Relaxed crystal structures

ZnMnF5 (C2/c), relaxed in r2SCAN+U:
{"group": "C2/c", "cell": {"a": 8.629, "b": 5.966, "c": 7.846, "beta": 118.86}, "sites": [["Zn", "4e", 0, 0.4747, 0.25], ["Mn", "4a", 0, 0, 0], ["F", "4e", 0, 0.1435, 0.25], ["F", "8f", 0.031, 0.2983, 0.9493], ["F", "8f", 0.2409, 0.0388, 0.642]]}

Mn3Fe2F12 (P2), relaxed in r2SCAN+U:
{"group": "P2", "cell": {"a": 5.135, "b": 8.893, "c": 4.684, "beta": 88.03}, "sites": [["Fe", "1a", 0, 0.995, 0], ["Fe", "1c", 0.5, 0.4954, 0], ["Mn", "1b", 0, 0.3634, 0.5], ["Mn", "1d", 0.5, 0.1516, 0.5], ["Mn", "1d", 0.5, 0.7993, 0.5], ["F", "2e", 0.3087, 0.994, 0.2505], ["F", "2e", 0.852, 0.1612, 0.2495], ["F", "2e", 0.8137, 0.857, 0.2358], ["F", "2e", 0.8017, 0.4835, 0.2218], ["F", "2e", 0.3427, 0.6404, 0.248], ["F", "2e", 0.3464, 0.3278, 0.2522]]}

MnFeF5 (C2), relaxed in r2SCAN+U:
{"group": "C2", "cell": {"a": 4.871, "b": 14.96, "c": 4.818, "beta": 90.87}, "sites": [["Fe", "2a", 0, 0.59, 0], ["Fe", "2a", 0, 0.8079, 0], ["Mn", "2b", 0, 0.1912, 0.5], ["Mn", "2b", 0, 0.4142, 0.5], ["F", "4c", 0.3334, 0.0078, 0.2392], ["F", "4c", 0.8014, 0.1046, 0.2493], ["F", "4c", 0.3316, 0.2017, 0.2018], ["F", "4c", 0.8062, 0.3002, 0.2746], ["F", "4c", 0.3119, 0.3877, 0.2268]]}

MnFeF5 (Ima2), relaxed in r2SCAN+U:
{"group": "Ima2", "cell": {"a": 12.484, "b": 4.757, "c": 5.59}, "sites": [["Fe", "4a", 0, 0, 0], ["Mn", "4b", 0.25, 1.0351, 0.7068], ["F", "8c", 0.9505, 0.2607, 0.2381], ["F", "8c", 0.1383, 0.1844, -0.0099], ["F", "4b", 0.25, 0.8275, 0.3979]]}

MnFeF5 (P4/n), relaxed in r2SCAN+U:
{"group": "P4/n", "origin": 2, "cell": {"a": 7.002, "c": 3.882}, "sites": [["Fe", "2c", 0.25, 0.25, 0.2092], ["Mn", "2b", 0.25, 0.75, 0.5], ["F", "2c", 0.25, 0.25, 0.7136], ["F", "8g", 0.3128, 0.5187, 0.2216]]}
